Relaxed point defects in GeCuPS (Pca21)

Each is one defect in a periodic cell, named by the atoms that it adds and removes. Nearby atoms may have rearranged, and its site needn't be the most stable one. Unless it was free, the lattice is the bulk crystal's, which may come from another functional.

Cu in place of one S atom (Cu17Ge16P16S15, charge +1), loosely relaxed in r2SCAN:
64
Lattice="6.4961 -7.4935 0 -6.4961 -7.4935 0 0 0 -12.3085" pbc="T T T"
Ge -1.524 -8.432 -12.297
Ge 1.738 -6.521 -12.304
Cu -1.631 -12.215 -12.18
Cu 1.615 -10.253 -12.167
Cu 1.615 -2.763 -12.184
Cu -1.626 -4.707 -12.122
P 4.839 -8.481 -9.965
P -4.942 -6.465 -9.958
P 1.589 -6.445 -9.952
S -1.699 -12.121 -9.883
S 1.484 -10.35 -9.867
P -1.684 -8.517 -9.945
S 1.569 -2.838 -9.895
S -1.665 -4.631 -9.806
Cu 3.65 -10.284 -9.508
Ge 0.547 -8.418 -9.236
Ge -2.72 -6.531 -9.243
Ge 3.804 -6.504 -9.206
Ge 0.569 -0.977 -9.208
Cu 0.438 -12.252 -9.114
Cu -2.77 -10.255 -9.109
Cu 0.52 -4.713 -9.107
Cu 3.594 -10.675 -7.015
P 0.565 -8.463 -6.862
P -2.766 -6.41 -6.876
S 0.637 -12.095 -6.825
S -2.645 -10.282 -6.808
P 3.839 -6.484 -6.836
S 0.625 -4.584 -6.803
P 0.468 -1.054 -6.847
Ge 4.629 -8.68 -6.238
Ge -1.687 -8.394 -6.123
Ge -5.014 -6.564 -6.122
Ge 1.6 -6.489 -6.131
Cu -1.562 -12.176 -6.033
Cu 1.694 -2.697 -6.019
Cu 1.387 -10.24 -5.869
Cu -1.427 -4.939 -5.93
P 4.92 -8.559 -3.854
P -1.55 -8.513 -3.779
P -4.814 -6.452 -3.781
P 1.696 -6.447 -3.779
S -1.555 -12.13 -3.738
S 1.721 -10.35 -3.678
S -1.563 -4.652 -3.705
S 1.697 -2.839 -3.729
Ge -0.57 -14.037 -3.117
Ge -3.793 -8.457 -3.074
Ge 2.73 -8.442 -3.068
Cu -0.478 -10.266 -2.95
Ge -0.527 -6.523 -3.048
Cu 2.777 -4.708 -2.955
Cu -0.477 -2.767 -2.952
Cu -3.721 -4.742 -2.902
P -0.523 -13.929 -0.731
P -3.768 -8.531 -0.7
P 2.731 -8.525 -0.696
P -0.516 -6.427 -0.673
S -0.555 -10.331 -0.642
S -3.801 -4.627 -0.602
S 2.696 -4.614 -0.642
S -0.565 -2.85 -0.644
Ge 4.98 -8.43 -0.014
Ge -4.782 -6.541 -0.004

Cu in place of one S atom (Cu17Ge16P16S15, charge -1), loosely relaxed in r2SCAN:
64
Lattice="6.4961 -7.4935 0 -6.4961 -7.4935 0 0 0 -12.3085" pbc="T T T"
Ge 4.974 -8.423 -12.305
Ge -4.783 -6.537 -12.294
Ge 1.727 -6.522 -12.287
Cu -1.627 -12.22 -12.188
Cu 1.621 -10.25 -12.17
Ge -1.531 -8.429 -12.236
Cu -1.616 -4.708 -12.202
Cu 1.624 -2.75 -12.189
S -1.682 -12.125 -9.9
S 1.529 -10.314 -9.864
P -1.684 -8.484 -9.863
P 4.874 -8.46 -9.944
P -4.904 -6.428 -9.944
P 1.622 -6.445 -9.935
S -1.603 -4.595 -9.917
S 1.591 -2.803 -9.901
Cu 3.71 -10.264 -9.449
Ge 0.57 -8.405 -9.159
Ge 3.833 -6.496 -9.159
Ge -2.679 -6.419 -9.179
Ge 0.606 -0.942 -9.175
Cu 0.465 -12.214 -9.108
Cu -2.742 -10.274 -9.061
Cu 0.558 -4.687 -9.121
Cu -2.911 -3.516 -6.96
P -2.785 -5.953 -6.894
S 0.478 -12.092 -6.806
S -2.697 -10.582 -6.792
P 0.475 -8.469 -6.817
P 3.865 -6.58 -6.803
S 0.663 -4.609 -6.815
P 0.489 -1.023 -6.822
Ge 4.578 -8.829 -6.325
Ge -1.964 -8.446 -6.348
Ge -4.978 -6.481 -6.185
Ge 1.596 -6.549 -6.169
Cu 1.695 -2.696 -6.026
Cu -1.611 -12.344 -5.937
Cu 1.372 -10.263 -5.904
Cu -1.251 -4.901 -5.765
P 4.905 -8.551 -3.917
P -1.579 -8.503 -3.912
P -4.834 -6.453 -3.819
P 1.668 -6.454 -3.804
S -1.552 -12.141 -3.684
S 1.702 -10.337 -3.702
S 1.708 -2.82 -3.722
S -1.535 -4.625 -3.602
Ge -0.574 -14.065 -3.118
Ge -3.758 -8.429 -3.101
Ge 2.729 -8.434 -3.094
Ge -0.561 -6.581 -3.073
Cu -0.516 -10.217 -2.964
Cu 2.763 -4.722 -2.964
Cu -0.457 -2.691 -2.955
Cu -3.739 -4.741 -2.937
P -0.517 -13.941 -0.727
P -3.761 -8.51 -0.709
P 2.727 -8.515 -0.708
P -0.51 -6.459 -0.681
S -0.551 -2.82 -0.654
S -0.561 -10.314 -0.634
S -3.808 -4.628 -0.625
S 2.694 -4.62 -0.645

Cu in place of one S atom (Cu17Ge16P16S15, charge -3, atomic moments summing to 1.1 μB), relaxed in r2SCAN:
64
Lattice="6.4961 -7.4935 0 -6.4961 -7.4935 0 0 0 -12.3085" pbc="T T T"
Ge 5.012 -8.379 -12.282
Ge 1.739 -6.534 -12.293
Cu -1.619 -12.214 -12.181
Cu 1.642 -10.232 -12.183
Ge -1.521 -8.418 -12.231
Ge -4.771 -6.529 -12.24
Cu -1.589 -4.692 -12.208
Cu 1.639 -2.743 -12.191
S -1.684 -12.122 -9.888
S 1.539 -10.302 -9.876
P 4.879 -8.465 -9.933
P -1.671 -8.448 -9.866
P -4.868 -6.434 -9.899
P 1.617 -6.448 -9.939
S -1.607 -4.545 -9.931
S 1.61 -2.789 -9.9
Cu 3.716 -10.206 -9.254
Ge 3.828 -6.504 -9.157
Cu 0.475 -12.214 -9.091
Ge 0.569 -8.413 -9.139
Ge -2.641 -6.369 -9.124
Cu 0.554 -4.677 -9.127
Ge 0.613 -0.94 -9.121
Cu -2.715 -10.241 -9.038
Cu -3.114 -3.615 -6.957
P -2.71 -5.84 -6.858
S 0.536 -12.135 -6.781
S -2.664 -10.655 -6.781
P 0.405 -8.469 -6.8
P 3.856 -6.693 -6.822
S 0.697 -4.606 -6.819
P 0.398 -1.026 -6.798
Ge 4.382 -9.044 -6.558
Ge -2.07 -8.451 -6.359
Ge -4.865 -6.571 -6.222
Ge 1.597 -6.568 -6.195
Cu -1.578 -12.448 -5.962
Cu 1.709 -2.675 -6.049
Cu 1.324 -10.233 -5.871
Cu -1.219 -4.714 -5.745
P 4.881 -8.561 -4.078
P -1.594 -8.499 -3.912
P -4.857 -6.464 -3.834
P 1.675 -6.463 -3.824
S -1.548 -12.152 -3.7
S 1.679 -10.337 -3.663
S 1.714 -2.804 -3.718
S -1.532 -4.618 -3.569
Ge -0.616 -14.123 -3.129
Ge -3.766 -8.402 -3.093
Ge 2.771 -8.442 -3.129
Ge -0.554 -6.583 -3.087
Cu -0.534 -10.216 -2.967
Cu 2.763 -4.721 -2.98
Cu -0.477 -2.645 -2.98
Cu -3.759 -4.761 -2.937
P -0.472 -13.914 -0.718
P -3.749 -8.491 -0.696
P 2.766 -8.503 -0.724
P -0.494 -6.453 -0.689
S -0.535 -2.784 -0.667
S -0.554 -10.305 -0.635
S -3.79 -4.629 -0.617
S 2.703 -4.624 -0.649

Cu in place of one S atom (Cu17Ge16P16S15, charge -2, atomic moments summing to 0.5 μB), relaxed in r2SCAN:
64
Lattice="6.4961 -7.4935 0 -6.4961 -7.4935 0 0 0 -12.3085" pbc="T T T"
Ge 4.997 -8.401 -12.29
Ge -4.781 -6.534 -12.278
Ge 1.736 -6.534 -12.289
Cu -1.629 -12.225 -12.192
Cu 1.63 -10.244 -12.176
Ge -1.52 -8.437 -12.236
Cu -1.612 -4.707 -12.2
Cu 1.628 -2.746 -12.192
S -1.681 -12.133 -9.902
S 1.544 -10.312 -9.867
P -1.678 -8.484 -9.874
P 4.871 -8.479 -9.928
P -4.884 -6.43 -9.933
P 1.623 -6.449 -9.937
S -1.605 -4.586 -9.92
S 1.598 -2.801 -9.903
Cu 3.721 -10.261 -9.351
Ge 0.569 -8.413 -9.162
Ge 3.834 -6.508 -9.163
Ge -2.666 -6.413 -9.152
Ge 0.608 -0.938 -9.17
Cu 0.47 -12.216 -9.104
Cu -2.73 -10.278 -9.06
Cu 0.557 -4.687 -9.125
P -2.791 -5.876 -6.874
Cu -2.946 -3.555 -6.929
S 0.478 -12.091 -6.793
S -2.687 -10.595 -6.789
P 0.467 -8.464 -6.818
P 3.86 -6.617 -6.814
S 0.664 -4.603 -6.814
P 0.467 -1.021 -6.834
Ge 4.505 -8.908 -6.449
Ge -1.986 -8.432 -6.352
Ge -4.965 -6.492 -6.178
Ge 1.598 -6.545 -6.174
Cu 1.699 -2.685 -6.035
Cu -1.624 -12.373 -5.941
Cu 1.385 -10.245 -5.899
Cu -1.232 -4.878 -5.736
P 4.886 -8.558 -4.005
P -1.585 -8.505 -3.915
P 1.666 -6.457 -3.808
P -4.851 -6.442 -3.806
S -1.558 -12.136 -3.692
S 1.683 -10.336 -3.684
S 1.705 -2.803 -3.719
S -1.52 -4.627 -3.573
Ge -0.605 -14.083 -3.12
Ge -3.76 -8.41 -3.098
Ge 2.745 -8.439 -3.114
Ge -0.558 -6.589 -3.063
Cu -0.525 -10.215 -2.961
Cu 2.756 -4.715 -2.973
Cu -0.476 -2.658 -2.962
Cu -3.736 -4.734 -2.936
P -0.497 -13.929 -0.738
P -3.754 -8.503 -0.705
P 2.749 -8.513 -0.718
P -0.501 -6.459 -0.67
S -0.548 -2.808 -0.658
S -0.553 -10.324 -0.641
S -3.798 -4.629 -0.62
S 2.69 -4.623 -0.65

Cu in place of one S atom (Cu17Ge16P16S15, charge -4, atomic moments summing to 0.6 μB), loosely relaxed in r2SCAN:
64
Lattice="6.4961 -7.4935 0 -6.4961 -7.4935 0 0 0 -12.3085" pbc="T T T"
Ge 5.056 -8.347 -12.281
Ge 1.753 -6.533 -12.295
Cu -1.617 -12.206 -12.17
Cu 1.687 -10.188 -12.193
Ge -1.498 -8.408 -12.238
Ge -4.746 -6.508 -12.208
Cu -1.571 -4.668 -12.2
Cu 1.662 -2.723 -12.19
P 4.881 -8.485 -9.951
S -1.636 -12.146 -9.869
S 1.576 -10.27 -9.899
P -1.659 -8.456 -9.877
P -4.834 -6.445 -9.864
P 1.636 -6.438 -9.937
S -1.636 -4.521 -9.915
S 1.627 -2.786 -9.898
Ge 0.577 -8.407 -9.151
Cu 0.55 -12.179 -9.081
Cu 3.73 -10.143 -9.053
Ge 3.846 -6.523 -9.137
Ge -2.613 -6.377 -9.093
Cu 0.546 -4.674 -9.138
Ge 0.602 -0.951 -9.103
Cu -2.674 -10.266 -9.042
Cu 3.057 -11.327 -6.971
S 0.62 -12.11 -6.763
S -2.67 -10.715 -6.788
P 0.37 -8.409 -6.81
P 3.882 -6.805 -6.822
P -2.673 -5.945 -6.797
S 0.672 -4.598 -6.825
P 0.307 -1.071 -6.792
Ge 4.256 -9.324 -6.7
Ge -2.091 -8.496 -6.342
Ge -4.883 -6.643 -6.199
Ge 1.623 -6.542 -6.199
Cu 1.705 -2.676 -6.056
Cu -1.594 -12.498 -5.962
Cu 1.255 -10.138 -5.818
Cu -1.308 -4.51 -5.83
P 4.88 -8.536 -4.229
P -1.596 -8.491 -3.897
P -4.89 -6.463 -3.813
P 1.681 -6.457 -3.828
S -1.532 -12.143 -3.702
S 1.712 -2.792 -3.709
S 1.674 -10.312 -3.639
S -1.528 -4.601 -3.597
Ge 2.831 -8.429 -3.167
Ge -0.667 -14.162 -3.086
Ge -3.775 -8.384 -3.089
Ge -0.552 -6.557 -3.097
Cu -0.539 -10.208 -2.955
Cu -3.753 -4.752 -2.967
Cu 2.771 -4.712 -2.99
Cu -0.521 -2.591 -3.039
P -0.427 -13.883 -0.687
P -3.731 -8.469 -0.69
P 2.816 -8.47 -0.749
P -0.479 -6.43 -0.69
S -0.512 -2.756 -0.697
S -0.534 -10.304 -0.621
S -3.772 -4.613 -0.623
S 2.713 -4.617 -0.648

Cu in place of one P atom (Cu17Ge16P15S16, charge -2), loosely relaxed in r2SCAN:
64
Lattice="6.4961 -7.4935 0 -6.4961 -7.4935 0 0 0 -12.3085" pbc="T T T"
Cu -1.664 -12.236 -12.274
Ge -1.584 -8.415 -12.271
Ge 4.977 -8.421 -12.295
Cu 1.607 -10.261 -12.191
Ge -4.818 -6.376 -12.176
Cu -1.664 -4.702 -12.173
Cu 1.635 -2.717 -12.153
S -1.721 -12.202 -9.968
P 4.774 -8.619 -9.951
P 1.596 -6.482 -9.96
S 1.501 -10.406 -9.891
P -1.717 -8.427 -9.926
Cu -4.981 -6.399 -9.909
S -1.536 -4.609 -9.872
S 1.596 -2.789 -9.858
Ge 0.526 -8.468 -9.27
Ge 3.809 -6.622 -9.258
Ge -2.812 -6.365 -9.242
Ge 0.557 -0.85 -9.238
Cu 3.673 -10.354 -9.139
Cu -2.7 -10.262 -9.147
Cu 0.606 -4.712 -9.108
Cu 0.167 -11.969 -8.924
P 0.549 -8.569 -6.877
P 3.799 -6.501 -6.875
S 0.641 -12.217 -6.78
S -2.635 -10.382 -6.803
S 3.832 -10.415 -6.811
P -2.665 -6.497 -6.841
S 0.609 -4.675 -6.802
P 0.497 -1.145 -6.848
Ge -4.916 -6.678 -6.166
Ge 1.556 -6.581 -6.154
Ge -1.688 -8.464 -6.142
Ge 4.786 -8.508 -6.149
Cu -1.568 -12.271 -6.048
Cu 1.662 -10.294 -6.042
Cu -1.566 -4.773 -6.008
Cu 1.683 -2.819 -6.007
S -1.561 -12.146 -3.753
S 1.676 -10.336 -3.757
P 4.902 -8.553 -3.812
P -1.568 -8.541 -3.784
P -4.83 -6.481 -3.825
P 1.685 -6.47 -3.794
S -1.529 -4.66 -3.722
S 1.699 -2.833 -3.709
Ge -0.578 -14.049 -3.107
Ge 2.686 -8.468 -3.065
Ge -0.545 -6.546 -3.059
Ge -3.795 -8.441 -3.028
Cu -3.728 -4.728 -3.044
Cu 2.764 -4.725 -2.959
Cu -0.482 -10.273 -2.94
Cu -0.483 -2.767 -2.948
P -0.521 -13.945 -0.783
S -3.792 -4.564 -0.763
P 2.715 -8.522 -0.692
P -3.823 -8.424 -0.672
P -0.538 -6.43 -0.686
S 2.643 -4.598 -0.657
S -0.598 -10.313 -0.636
S -0.559 -2.832 -0.646
Ge 1.71 -6.523 -0.007

Cu in place of one P atom (Cu17Ge16P15S16, charge -4), loosely relaxed in r2SCAN:
64
Lattice="6.4961 -7.4935 0 -6.4961 -7.4935 0 0 0 -12.3085" pbc="T T T"
Ge -1.499 -8.5 -12.282
Ge -4.835 -6.578 -12.264
Ge 1.725 -6.569 -12.267
Cu -1.627 -4.755 -12.293
Cu -1.652 -12.241 -12.18
Cu 1.629 -10.276 -12.166
Ge 4.941 -8.474 -12.231
Cu 1.63 -2.756 -12.177
P -1.637 -8.49 -9.972
S -1.593 -4.664 -10.049
S -1.696 -12.096 -9.894
S 1.601 -10.344 -9.876
P 4.823 -8.547 -9.862
P -4.856 -6.464 -9.942
P 1.618 -6.461 -9.924
S 1.593 -2.792 -9.883
Ge 0.591 -8.472 -9.192
Cu 0.486 -12.242 -9.098
Cu -2.72 -10.198 -9.053
Ge -2.599 -6.484 -9.105
Ge 3.833 -6.479 -9.144
Cu 0.52 -4.695 -9.137
Ge 0.578 -0.929 -9.131
Cu 3.849 -10.389 -9.032
Cu -2.789 -6.112 -6.861
S -2.838 -3.819 -6.901
S 0.37 -12.132 -6.782
S -2.671 -10.045 -6.755
P 0.626 -8.578 -6.826
P 3.847 -6.3 -6.814
S 0.711 -4.596 -6.829
P 0.322 -0.971 -6.803
Ge 4.374 -8.71 -6.457
Ge -1.697 -8.01 -6.189
Ge -4.952 -6.533 -6.248
Ge 1.636 -6.545 -6.243
Cu 1.694 -10.377 -6.062
Cu -1.73 -11.963 -5.99
Cu 1.621 -2.611 -6.036
Cu -1.177 -4.611 -5.708
P 4.867 -8.548 -3.974
P -1.572 -8.561 -3.833
P -4.943 -6.499 -3.839
P 1.666 -6.505 -3.848
S -1.594 -12.158 -3.688
S 1.696 -10.377 -3.742
S 1.681 -2.843 -3.73
S -1.555 -4.706 -3.558
Ge -0.645 -14.114 -3.085
Ge 2.725 -8.486 -3.12
Ge -3.806 -8.429 -3.11
Ge -0.532 -6.627 -3.056
Cu -0.479 -10.289 -2.975
Cu -3.797 -4.809 -2.97
Cu 2.714 -4.764 -2.977
Cu -0.516 -2.714 -3.007
P -0.574 -13.99 -0.698
S -0.538 -10.387 -0.671
P -3.756 -8.52 -0.72
P 2.719 -8.549 -0.718
P -0.499 -6.511 -0.705
S -3.844 -4.683 -0.652
S 2.66 -4.653 -0.65
S -0.554 -2.823 -0.673

Cu in place of one P atom (Cu17Ge16P15S16, charge -1, atomic moments summing to 0.8 μB), relaxed in r2SCAN:
64
Lattice="6.4961 -7.4935 0 -6.4961 -7.4935 0 0 0 -12.3085" pbc="T T T"
Cu -1.667 -12.239 -12.264
Ge -1.59 -8.433 -12.288
Ge 4.975 -8.413 -12.286
Cu 1.606 -10.271 -12.198
Ge -4.783 -6.366 -12.183
Cu -1.669 -4.679 -12.173
Cu 1.616 -2.724 -12.16
S -1.72 -12.199 -9.953
P 1.585 -6.478 -9.967
S 1.537 -10.385 -9.902
P 4.799 -8.604 -9.935
P -1.709 -8.469 -9.932
Cu -4.99 -6.398 -9.91
S -1.583 -4.645 -9.882
S 1.558 -2.794 -9.87
Ge 0.538 -8.467 -9.263
Ge 3.804 -6.619 -9.249
Ge -2.796 -6.444 -9.242
Ge 0.569 -0.848 -9.188
Cu 3.701 -10.357 -9.13
Cu -2.746 -10.287 -9.148
Cu 0.574 -4.701 -9.115
Cu 0.193 -11.933 -8.936
P 0.551 -8.57 -6.878
P -2.661 -6.501 -6.851
P 3.802 -6.499 -6.872
S 0.633 -12.218 -6.786
S -2.651 -10.387 -6.809
S 3.833 -10.404 -6.812
S 0.598 -4.678 -6.809
P 0.498 -1.144 -6.827
Ge -4.915 -6.67 -6.159
Ge 1.556 -6.581 -6.153
Ge -1.689 -8.479 -6.144
Ge 4.786 -8.5 -6.131
Cu -1.568 -12.267 -6.044
Cu 1.665 -10.298 -6.044
Cu -1.575 -4.764 -6.019
Cu 1.68 -2.829 -6.002
S -1.551 -12.142 -3.755
S 1.681 -10.333 -3.761
P -1.575 -8.546 -3.788
P 4.902 -8.549 -3.795
P -4.83 -6.469 -3.818
P 1.676 -6.456 -3.792
S -1.525 -4.649 -3.738
S 1.71 -2.843 -3.709
Ge -0.573 -14.038 -3.092
Ge 2.682 -8.458 -3.067
Ge -0.559 -6.542 -3.065
Cu -3.717 -4.718 -3.054
Ge -3.801 -8.442 -3.04
Cu 2.778 -4.725 -2.956
Cu -0.47 -2.765 -2.954
Cu -0.473 -10.268 -2.945
P -0.501 -13.941 -0.755
S -3.777 -4.56 -0.779
P 2.712 -8.518 -0.694
P -3.835 -8.426 -0.681
P -0.555 -6.434 -0.688
S 2.652 -4.597 -0.651
S -0.561 -2.817 -0.653
S -0.585 -10.325 -0.636
Ge 1.703 -6.521 -0.014

Cu in place of one P atom (Cu17Ge16P15S16, charge -3, atomic moments summing to 0.7 μB), relaxed in r2SCAN:
64
Lattice="6.4961 -7.4935 0 -6.4961 -7.4935 0 0 0 -12.3085" pbc="T T T"
Ge -1.509 -8.491 -12.285
Ge -4.818 -6.569 -12.262
Ge 1.724 -6.565 -12.28
Cu -1.633 -4.757 -12.303
Cu -1.649 -12.236 -12.171
Cu 1.625 -10.272 -12.168
Ge 4.946 -8.477 -12.24
Cu 1.629 -2.759 -12.177
S -1.586 -4.64 -10.062
P -1.645 -8.471 -9.97
S -1.701 -12.104 -9.882
S 1.595 -10.342 -9.878
P 4.829 -8.549 -9.868
P 1.612 -6.462 -9.934
P -4.845 -6.444 -9.934
S 1.593 -2.789 -9.885
Ge 0.58 -8.47 -9.207
Ge 3.828 -6.498 -9.164
Cu 0.516 -4.692 -9.159
Ge 0.592 -0.918 -9.151
Cu 0.476 -12.233 -9.106
Cu 3.834 -10.377 -9.061
Cu -2.722 -10.197 -9.081
Ge -2.576 -6.444 -9.112
S -2.856 -3.73 -6.919
S 0.349 -12.147 -6.79
S -2.67 -10.122 -6.774
P 0.578 -8.578 -6.836
P 3.831 -6.389 -6.815
Cu -2.762 -6.084 -6.847
S 0.712 -4.622 -6.848
P 0.41 -0.968 -6.808
Ge 4.521 -8.696 -6.372
Ge -1.752 -8.086 -6.199
Ge 1.609 -6.579 -6.222
Ge -4.94 -6.489 -6.208
Cu 1.656 -10.377 -6.085
Cu -1.747 -12.051 -5.955
Cu 1.636 -2.653 -6.043
Cu -1.161 -4.485 -5.731
P 4.878 -8.549 -3.93
S 1.689 -10.377 -3.752
P -1.578 -8.57 -3.837
P -4.941 -6.495 -3.816
P 1.664 -6.504 -3.841
S -1.607 -12.164 -3.671
S 1.671 -2.844 -3.734
S -1.562 -4.71 -3.594
Ge -0.638 -14.098 -3.057
Ge 2.713 -8.492 -3.114
Ge -3.81 -8.436 -3.104
Ge -0.539 -6.632 -3.064
Cu -0.479 -10.291 -2.969
Cu -3.796 -4.795 -2.968
Cu 2.697 -4.757 -2.971
Cu -0.518 -2.731 -2.98
P -0.564 -13.984 -0.676
S -0.545 -10.378 -0.664
P 2.72 -8.55 -0.716
P -3.761 -8.522 -0.718
P -0.505 -6.506 -0.713
S -3.842 -4.671 -0.656
S -0.551 -2.832 -0.668
S 2.665 -4.649 -0.648

Cu in place of one Ge atom (Cu17Ge15P16S16, charge -3), relaxed in r2SCAN:
64
Lattice="6.4961 -7.4935 0 -6.4961 -7.4935 0 0 0 -12.3085" pbc="T T T"
Ge 4.951 -8.456 -12.282
Ge 1.685 -6.536 -12.275
Cu -1.633 -12.217 -12.176
Cu 1.623 -10.276 -12.167
Ge -1.521 -8.484 -12.208
Ge -4.823 -6.546 -12.199
Cu 1.618 -2.76 -12.171
Cu -1.63 -4.732 -12.101
S -1.702 -12.091 -9.887
S 1.594 -10.361 -9.874
P 4.803 -8.571 -9.944
P -1.702 -8.427 -9.92
P -4.841 -6.451 -9.903
P 1.579 -6.457 -9.923
S -1.657 -4.659 -9.861
S 1.585 -2.818 -9.878
Ge 0.502 -8.495 -9.3
Ge 3.833 -6.527 -9.298
Ge 0.573 -0.898 -9.309
Cu -2.717 -6.572 -9.208
Cu 0.473 -4.712 -9.152
Cu 0.467 -12.235 -9.129
Cu 3.783 -10.327 -9.116
Cu -2.729 -10.216 -9.114
P -2.719 -6.44 -6.956
P 0.491 -8.528 -6.894
P 3.773 -6.456 -6.9
P 0.536 -1.009 -6.902
S 0.57 -12.158 -6.792
S 3.812 -10.364 -6.794
S -2.674 -10.328 -6.795
S 0.567 -4.639 -6.801
Ge 4.788 -8.452 -6.193
Ge -1.765 -8.367 -6.161
Ge 1.523 -6.552 -6.19
Ge -4.877 -6.548 -6.154
Cu -1.618 -12.226 -6.042
Cu 1.614 -10.25 -6.043
Cu -1.612 -4.75 -6.009
Cu 1.629 -2.749 -6.044
P -1.573 -8.541 -3.801
P 4.916 -8.537 -3.829
P -4.849 -6.471 -3.789
P 1.663 -6.47 -3.819
S -1.558 -12.154 -3.738
S 1.703 -10.352 -3.742
S -1.546 -4.656 -3.706
S 1.702 -2.836 -3.736
Ge -0.574 -14.042 -3.057
Ge 2.689 -8.459 -3.08
Cu -0.473 -10.271 -2.964
Ge -3.794 -8.444 -3.042
Ge -0.56 -6.55 -3.044
Cu -3.732 -4.747 -2.952
Cu 2.76 -4.74 -2.965
Cu -0.473 -2.757 -2.956
P -0.549 -13.957 -0.701
S -0.552 -10.352 -0.676
P -3.769 -8.508 -0.674
P 2.701 -8.532 -0.699
P -0.561 -6.459 -0.671
S 2.67 -4.641 -0.652
S -0.574 -2.845 -0.659
S -3.822 -4.673 -0.635

Cu in place of one Ge atom (Cu17Ge15P16S16, charge -2, atomic moments summing to 0.8 μB), relaxed in r2SCAN:
64
Lattice="6.4961 -7.4935 0 -6.4961 -7.4935 0 0 0 -12.3085" pbc="T T T"
Ge 4.955 -8.449 -12.287
Ge 1.689 -6.538 -12.287
Cu -1.64 -12.217 -12.179
Cu 1.62 -10.278 -12.173
Ge -1.522 -8.49 -12.218
Ge -4.805 -6.548 -12.215
Cu 1.613 -2.761 -12.178
Cu -1.633 -4.726 -12.134
S -1.694 -12.111 -9.887
S 1.597 -10.359 -9.877
P -1.724 -8.453 -9.924
P 4.816 -8.547 -9.94
P 1.562 -6.47 -9.933
P -4.811 -6.445 -9.9
S -1.666 -4.641 -9.895
S 1.561 -2.832 -9.888
Ge 0.492 -8.499 -9.276
Ge 3.821 -6.532 -9.272
Ge 0.591 -0.891 -9.278
Cu -2.666 -6.543 -9.217
Cu 0.469 -12.237 -9.134
Cu -2.765 -10.252 -9.12
Cu 3.776 -10.319 -9.124
Cu 0.459 -4.706 -9.129
P 0.489 -8.535 -6.881
P 3.773 -6.45 -6.885
P -2.717 -6.439 -6.95
P 0.539 -1.005 -6.884
S 0.567 -12.155 -6.795
S 3.812 -10.356 -6.799
S -2.684 -10.333 -6.8
S 0.554 -4.641 -6.8
Ge -1.772 -8.374 -6.159
Ge 4.788 -8.447 -6.182
Ge 1.518 -6.556 -6.183
Ge -4.878 -6.538 -6.146
Cu -1.618 -12.216 -6.037
Cu 1.616 -10.258 -6.04
Cu -1.627 -4.738 -5.997
Cu 1.622 -2.756 -6.039
P -1.573 -8.548 -3.803
P 4.917 -8.536 -3.821
P -4.841 -6.467 -3.785
P 1.662 -6.465 -3.816
S -1.556 -12.154 -3.736
S 1.703 -10.352 -3.742
S -1.546 -4.654 -3.702
S 1.703 -2.841 -3.736
Ge -0.567 -14.038 -3.059
Ge 2.688 -8.459 -3.084
Ge -3.794 -8.448 -3.05
Ge -0.564 -6.553 -3.053
Cu -0.471 -10.274 -2.964
Cu -3.728 -4.741 -2.954
Cu 2.764 -4.738 -2.964
Cu -0.47 -2.758 -2.96
P -0.536 -13.95 -0.695
S -0.546 -10.357 -0.673
P -3.766 -8.516 -0.681
P 2.707 -8.533 -0.7
P -0.555 -6.469 -0.68
S -0.568 -2.837 -0.664
S -3.812 -4.666 -0.64
S 2.675 -4.64 -0.648

Ge in place of one S atom (Cu16Ge17P16S15, charge -2), relaxed in r2SCAN:
64
Lattice="6.4961 -7.4935 0 -6.4961 -7.4935 0 0 0 -12.3085" pbc="T T T"
Cu 1.551 -10.31 -12.276
Ge -1.582 -8.452 -12.254
Ge -4.802 -6.485 -12.273
Cu -1.689 -12.259 -12.162
Ge 4.927 -8.469 -12.249
Ge 1.698 -6.565 -12.248
Cu -1.643 -4.734 -12.187
Cu 1.613 -2.774 -12.178
Ge 1.785 -10.565 -9.982
S -1.713 -12.15 -9.869
P -1.716 -8.487 -9.919
P 4.902 -8.545 -9.901
P 1.545 -6.521 -9.92
P -4.943 -6.266 -9.921
S -1.584 -4.664 -9.895
S 1.567 -2.949 -9.907
Ge 0.618 -8.64 -9.33
Ge 3.782 -6.567 -9.251
Ge -2.724 -6.475 -9.268
Ge 0.702 -0.948 -9.325
Cu -2.778 -10.264 -9.112
Cu 0.537 -4.777 -9.08
Cu 0.356 -12.197 -8.978
Cu 3.904 -10.293 -9.038
P 0.515 -8.516 -6.908
P 3.762 -6.456 -6.873
P -2.743 -6.438 -6.88
P 0.542 -1.018 -6.93
S -2.683 -10.327 -6.799
S 3.841 -10.328 -6.757
S 0.558 -4.622 -6.794
S 0.562 -12.083 -6.715
Ge -1.698 -8.418 -6.163
Ge 4.824 -8.424 -6.163
Ge -4.988 -6.535 -6.166
Ge 1.499 -6.549 -6.164
Cu -1.627 -12.22 -6.029
Cu 1.662 -10.192 -5.997
Cu -1.617 -4.731 -6.029
Cu 1.63 -2.743 -6.038
P -1.604 -8.51 -3.801
P 4.92 -8.501 -3.813
P -4.836 -6.441 -3.811
P 1.67 -6.435 -3.812
S -1.557 -12.131 -3.726
S 1.701 -10.282 -3.707
S -1.537 -4.639 -3.734
S 1.693 -2.83 -3.733
Ge -0.567 -14.017 -3.061
Ge -3.827 -8.429 -3.056
Ge -0.553 -6.532 -3.066
Cu -0.496 -10.233 -2.961
Ge 2.721 -8.39 -3.042
Cu -3.719 -4.709 -3.035
Cu 2.771 -4.714 -2.96
Cu -0.485 -2.744 -2.961
P -0.556 -13.963 -0.683
S -0.653 -10.356 -0.665
P 2.675 -8.569 -0.663
P -3.818 -8.503 -0.681
P -0.538 -6.48 -0.689
S 2.646 -4.661 -0.659
S -3.806 -4.644 -0.734
S -0.581 -2.844 -0.654
